Relaxed structures from a DFT study of amorphous Ni3Si; melt-quenched

They can include metastable forms, forms that only their symmetry keeps from distorting, and reference structures, such as a clean host or a free molecule. Many lattices were held, and may come from another functional. Learned potentials proposed many of the starting structures, and made any amorphous part.

A cell of the glass (105 Ni and 35 Si atoms), relaxed in PBEsol with its volume free:
140
Lattice="11.4705 0 0 0 11.4705 0 0 0 11.4705" pbc="T T T"
Ni 11.433 0.672 0.027
Si 6.58 7.118 0.079
Ni 4.545 10.431 0.05
Ni 2.183 11.272 0.29
Ni 6.859 11.369 0.27
Ni 0.994 5.802 0.443
Ni 4.513 8.003 0.474
Ni 0.042 9.704 0.523
Si 6.56 3.955 0.64
Si 10.526 7.495 0.583
Ni 9.472 10.862 0.624
Ni 10.471 2.859 0.804
Ni 4.933 5.589 0.768
Si 8.542 1.466 0.976
Ni 2.382 8.944 1.034
Ni 2.756 4.219 1.057
Ni 8.292 8.473 1.199
Ni 3.838 1.278 1.336
Ni 10.122 5.231 1.304
Si 6.16 9.319 1.38
Ni 6.328 1.885 1.517
Ni 7.722 5.789 1.551
Ni 1.182 1.89 1.711
Ni 2.867 6.639 1.707
Si 0.658 4.083 1.876
Ni 8.184 3.483 2.136
Ni 0.719 7.684 2.089
Si 3.424 10.582 2.13
Si 0.73 11.104 2.129
Ni 4.848 3.633 2.222
Ni 5.942 7.201 2.311
Ni 7.907 10.695 2.336
Ni 5.561 11.209 2.293
Ni 10.39 0.944 2.449
Ni 9.813 7.278 2.743
Ni 4.01 8.525 2.887
Ni 10.705 9.573 2.89
Si 2.925 2.672 2.966
Ni 10.393 3.34 3.195
Si 4.274 5.693 3.156
Ni 8.151 1.385 3.32
Si 9.007 5.226 3.41
Ni 11.441 5.594 3.376
Ni 2.326 0.525 3.486
Ni 4.743 1.503 3.527
Ni 6.476 5.003 3.542
Si 8.599 8.997 3.55
Ni 1.798 9.503 3.549
Ni 2.229 4.704 3.557
Ni 6.298 9.154 3.745
Si 6.499 2.778 3.894
Ni 7.656 7.076 3.958
Ni 0.936 2.55 4.12
Ni 2.34 7.12 4.062
Si 0.173 7.703 4.32
Ni 4.278 10.715 4.293
Ni 9.277 11.023 4.307
Si 6.645 11.296 4.343
Ni 0.224 11.214 4.497
Ni 4.504 3.702 4.64
Ni 8.541 3.417 4.692
Ni 5.076 7.172 4.668
Si 10.216 1.599 4.774
Ni 9.839 6.392 5.12
Si 3.333 8.78 5.301
Ni 10.087 8.951 5.332
Ni 3.147 1.757 5.372
Ni 0.89 5.553 5.529
Ni 3.397 5.59 5.558
Ni 5.456 1.19 5.718
Ni 7.529 5.469 5.695
Ni 8.001 1.084 5.78
Si 2.008 3.607 5.846
Ni 7.84 9.702 5.773
Ni 2.459 10.968 5.78
Ni 10.925 3.548 5.948
Ni 0.926 9.205 5.917
Si 6.803 7.635 6.019
Ni 5.355 9.486 6.02
Ni 0.724 1.348 6.207
Ni 6.558 3.294 6.201
Si 5.381 5.215 6.469
Ni 2.148 7.301 6.621
Ni 10.096 11.219 6.585
Si 8.819 2.948 6.83
Ni 11.224 7.179 6.856
Ni 4.12 3.357 7.047
Ni 9.358 5.207 7.146
Ni 4.661 7.336 7.103
Ni 8.803 7.663 7.081
Si 6.808 11.152 7.137
Ni 4.536 11.275 7.441
Si 2.619 1.017 7.511
Ni 2.329 5.043 7.621
Ni 3.08 9.364 7.612
Si 10.57 9.206 7.655
Ni 0.915 10.801 7.705
Si 0.043 5.072 7.775
Ni 6.04 1.727 7.943
Ni 6.915 6.163 7.985
Ni 6.535 8.814 7.975
Si 10.871 1.308 8.053
Ni 1.168 2.965 8.067
Ni 8.488 1.105 8.238
Ni 8.554 9.997 8.232
Ni 1.035 8.46 8.527
Ni 10.189 3.367 8.635
Ni 7.68 3.535 8.63
Ni 4.455 5.34 8.702
Si 3.045 7.171 8.693
Ni 3.569 2.245 9.12
Si 5.499 3.486 9.079
Ni 10.353 7.113 9.152
Si 8.069 7.791 9.245
Si 4.813 9.562 9.168
Si 8.825 5.297 9.279
Ni 1.224 0.963 9.443
Ni 1.136 6.166 9.367
Ni 10.544 10.966 9.385
Ni 6.217 11.292 9.359
Ni 3.318 11.27 9.52
Ni 5.268 7.368 9.658
Ni 2.222 4.191 10.04
Si 1.15 10.191 10.04
Ni 6.589 5.205 10.233
Ni 3.001 8.847 10.202
Si 8.386 11.144 10.153
Ni 9.54 1.697 10.35
Ni 6.984 2.066 10.446
Si 0.317 2.83 10.426
Ni 10.841 4.891 10.437
Ni 9.533 8.997 10.524
Ni 6.826 9.206 10.567
Si 4.876 1.115 10.773
Ni 3.119 6.311 10.806
Ni 0.86 7.892 10.819
Ni 4.562 3.354 11.149
Ni 8.619 3.898 11.095
Ni 8.771 6.563 11.063
Ni 2.386 2.128 11.154

A cell of the glass (105 Ni and 35 Si atoms), relaxed in PBEsol with its volume free:
140
Lattice="11.4626 0 0 0 11.4626 0 0 0 11.4626" pbc="T T T"
Ni 11.366 7.768 0.002
Si 6.049 6.297 0.08
Ni 6.929 10.204 0.089
Ni 8.899 0.01 0.433
Ni 11.16 2.988 0.396
Si 11.444 5.309 0.465
Ni 8.777 8.627 0.53
Ni 9.197 4.477 0.729
Si 1.777 2.169 0.848
Ni 1.023 9.781 0.772
Ni 1.837 6.494 0.926
Ni 3.74 3.179 1.068
Ni 4.101 7.51 1.056
Ni 3.441 9.916 1.098
Ni 6.572 0.835 1.24
Ni 5.679 4.477 1.392
Ni 6.561 8.065 1.375
Ni 9.755 6.648 1.457
Ni 4.125 0.781 1.666
Si 3.587 5.349 1.676
Si 10.519 9.078 1.845
Ni 10.776 11.428 1.793
Ni 1.748 0.226 1.904
Ni 7.413 3.006 1.865
Ni 1.61 4.239 1.938
Ni 7.522 5.907 1.931
Si 9.638 2.61 2.046
Si 2.126 8.368 2.149
Si 7.954 10.144 2.072
Ni 5.546 10.144 2.285
Ni 10.849 4.619 2.642
Ni 8.454 0.785 2.819
Ni 0.318 2.162 2.75
Ni 0.193 7.262 2.785
Ni 5.248 2.513 2.872
Ni 2.729 2.257 3.044
Ni 5.202 6.412 3.001
Ni 8.556 8.11 3.058
Si 3.336 10.768 3.305
Ni 2.456 6.384 3.403
Ni 0.684 9.881 3.361
Si 6.027 0.566 3.527
Ni 8.614 4.327 3.523
Ni 3.818 4.262 3.62
Si 6.278 8.351 3.63
Ni 3.86 8.486 3.587
Si 6.292 4.44 3.665
Ni 9.65 10.221 3.749
Si 9.778 6.237 3.844
Si 11.021 0.435 4.042
Ni 1.062 3.949 4.246
Ni 9.776 2.293 4.263
Ni 7.327 10.313 4.29
Ni 1.739 0.576 4.351
Ni 7.29 2.41 4.351
Ni 7.328 6.356 4.363
Si 1.327 8.157 4.612
Ni 4.11 1.038 4.724
Ni 4.993 10.215 4.806
Ni 10.461 8.27 4.862
Si 8.462 0.619 5.159
Ni 0.413 6.145 5.227
Si 2.681 5.219 5.317
Ni 5.231 3.121 5.4
Ni 4.991 5.586 5.352
Ni 2.587 9.909 5.408
Ni 2.637 2.738 5.511
Ni 10.283 4.199 5.465
Ni 7.925 8.322 5.529
Ni 5.428 7.899 5.599
Ni 0.207 1.899 5.778
Ni 7.57 4.358 5.841
Ni 3.056 7.406 5.769
Ni 6.251 0.708 5.881
Ni 9.168 6.271 6.002
Ni 0.22 10.705 5.99
Ni 9.13 10.226 6.183
Si 2.102 0.753 6.544
Ni 8.772 2.358 6.55
Si 0.795 4.065 6.59
Ni 6.389 9.92 6.687
Ni 0.712 8.393 6.803
Ni 6.901 6.558 6.889
Ni 4.227 11.248 6.896
Ni 3.662 4.203 7.084
Si 9.836 8.168 7.069
Si 10.133 0.557 7.168
Si 4.242 2.031 7.223
Si 5.814 4.649 7.272
Ni 4.132 8.993 7.251
Ni 6.549 2.493 7.399
Ni 1.921 5.963 7.398
Si 9.657 4.596 7.633
Ni 11.062 6.341 7.598
Ni 4.354 6.481 7.656
Si 2.073 10.056 7.693
Ni 7.861 0.201 7.864
Ni 10.768 2.639 7.861
Ni 8.002 8.959 8.046
Ni 2.025 2.638 8.074
Si 5.883 8.072 8.24
Ni 0.603 0.501 8.355
Ni 10.49 9.997 8.354
Ni 7.662 4.328 8.508
Ni 8.629 6.511 8.482
Ni 2.393 7.988 8.552
Ni 2.966 0.459 8.801
Ni 5.33 1.051 8.883
Ni 0.538 4.477 8.86
Si 8.214 2.258 8.986
Si 3 4.832 9.093
Si 0.17 7.97 9.142
Ni 6.072 10.227 9.129
Ni 5.104 3.584 9.214
Ni 6.204 5.961 9.311
Ni 9.868 0.785 9.603
Ni 3.655 9.791 9.645
Si 0.463 2.372 9.784
Ni 9.5 8.199 9.783
Ni 1.176 10.017 9.791
Si 8.458 10.293 9.835
Ni 9.788 3.679 9.867
Ni 10.471 5.986 10.013
Ni 1.507 6.299 10.042
Ni 4.283 7.364 9.98
Ni 6.998 8.143 10.215
Ni 7.194 0.767 10.275
Ni 3.409 2.127 10.399
Ni 1.844 4.023 10.934
Ni 7.091 4.062 10.871
Ni 4.195 5.107 10.949
Si 2.329 8.283 10.945
Ni 10.51 10.072 10.911
Ni 4.9 0.019 10.99
Ni 8.262 6.298 10.951
Si 2.609 11.451 11.086
Ni 0.412 0.594 11.151
Si 5.123 9.102 11.229
Ni 8.682 2.243 11.421
Si 5.572 2.399 11.353

A cell of the glass (105 Ni and 35 Si atoms), relaxed in PBEsol with its volume free:
140
Lattice="11.4646 0 0 0 11.4646 0 0 0 11.4646" pbc="T T T"
Ni 0.73 1.407 0.012
Ni 6.989 9.278 0.134
Ni 8.296 5.867 0.293
Ni 4.49 1.526 0.449
Ni 6.612 0.286 0.689
Ni 4.565 6.285 0.742
Ni 4.534 8.646 0.663
Ni 6.626 2.743 0.763
Si 4.566 3.755 0.792
Ni 2.278 9.543 0.929
Si 2.392 0.607 1.225
Ni 2.3 3.038 1.179
Ni 1.157 5.474 1.151
Ni 8.894 10.945 1.2
Si 10.19 1.508 1.269
Ni 0.216 7.795 1.284
Ni 8.871 8.011 1.265
Ni 11.286 3.466 1.362
Ni 8.812 3.73 1.384
Ni 0.276 10.898 1.54
Ni 4.264 10.915 1.639
Si 10.36 5.713 1.719
Ni 6.385 5.086 1.77
Ni 6.485 7.615 2.003
Ni 2.633 7.385 2.05
Si 6.221 9.953 2.103
Ni 3.336 4.964 2.316
Si 10.252 9.448 2.337
Ni 0.836 1.57 2.532
Ni 8.153 1.719 2.519
Ni 8.355 6.049 2.712
Ni 3.521 1.608 2.833
Ni 5.401 3.104 2.849
Ni 5.942 0.789 2.889
Si 4.647 6.802 3.022
Ni 4.106 8.989 3.061
Ni 10.133 0.258 3.183
Si 0.956 6.486 3.241
Ni 0.969 8.974 3.22
Ni 2.3 10.9 3.205
Ni 1.242 4.054 3.312
Ni 10.06 4.241 3.41
Si 8.173 8.32 3.431
Ni 8.008 10.62 3.38
Si 7.661 4.046 3.516
Ni 10.323 7.364 3.455
Si 3.46 3.647 4.097
Ni 5.348 5.071 4.144
Si 4.411 11.016 4.077
Ni 10.827 2.233 4.239
Ni 6.235 9.21 4.271
Si 0.592 0.143 4.481
Ni 2.777 6.109 4.501
Ni 10.483 9.741 4.53
Ni 6.901 6.816 4.594
Si 8.523 1.003 4.67
Ni 1.825 2.11 4.675
Ni 6.781 2.446 4.793
Ni 4.553 1.725 4.918
Ni 9.086 5.645 4.993
Ni 2.69 9.082 5.006
Ni 0.092 5.367 5.064
Ni 6.386 0.094 5.155
Ni 4.585 7.597 5.221
Ni 0.527 7.805 5.284
Ni 8.899 8.01 5.499
Ni 9.051 3.109 5.579
Ni 2.852 0.04 5.698
Ni 7.105 4.598 5.816
Ni 8.321 10.296 5.792
Ni 2.19 4.25 5.94
Ni 10.249 0.422 5.981
Si 0.136 3.207 6.045
Ni 4.677 3.953 6.072
Ni 4.762 9.973 6.11
Ni 0.883 10.134 6.159
Si 2.387 7.365 6.466
Si 3.088 2.207 6.576
Si 5.809 6.32 6.581
Si 10.413 6.795 6.579
Ni 6.679 8.493 6.581
Ni 0.922 1.095 6.809
Si 10.297 9.673 6.754
Ni 7.888 1.298 6.908
Ni 10.143 4.635 6.984
Si 6.339 2.913 7.139
Ni 5.147 1.028 7.201
Ni 8.158 6.229 7.194
Ni 3.687 5.742 7.25
Si 6.676 10.737 7.254
Ni 0.916 5.699 7.516
Si 2.779 9.866 7.457
Ni 4.361 8.118 7.71
Ni 0.355 8.189 7.779
Ni 10.435 2.182 7.884
Ni 8.839 8.411 7.86
Ni 8.253 3.745 8.043
Ni 1.458 3.161 8.068
Ni 2.855 0.691 8.234
Ni 8.974 10.983 8.191
Ni 4.146 3.181 8.331
Ni 5.994 4.865 8.287
Ni 4.724 10.467 8.517
Ni 6.517 7.235 8.635
Ni 0.859 10.576 8.605
Ni 2.379 7.218 8.787
Ni 10.13 6.397 8.868
Si 10.988 4.256 8.964
Si 2.624 4.832 9.01
Si 8.577 1.772 9.114
Ni 7.006 9.476 9.062
Si 0.819 1.352 9.235
Si 10.353 9.36 9.215
Ni 6.789 0.38 9.312
Ni 6.337 2.716 9.508
Si 7.907 5.683 9.473
Si 4.662 1.166 9.597
Ni 4.451 6.283 9.681
Si 5.13 8.541 9.91
Ni 2.997 9.279 9.865
Ni 0.861 5.999 10.148
Ni 10.426 0.164 10.158
Ni 8.534 7.925 10.197
Ni 0.757 8.381 10.23
Ni 2.913 2.51 10.275
Ni 10.338 2.572 10.431
Ni 8.215 3.731 10.545
Si 8.349 10.638 10.497
Ni 2.832 0.076 10.604
Ni 0.963 3.674 10.592
Ni 6.009 4.745 10.799
Ni 5.078 10.652 10.84
Si 0.869 10.508 10.888
Si 10.423 7.148 11.025
Ni 10.333 4.889 11.06
Ni 6.418 7.072 11.066
Ni 2.974 4.905 11.168
Si 2.626 7.302 11.229
Ni 8.41 1.437 11.315
Ni 10.322 9.467 11.426
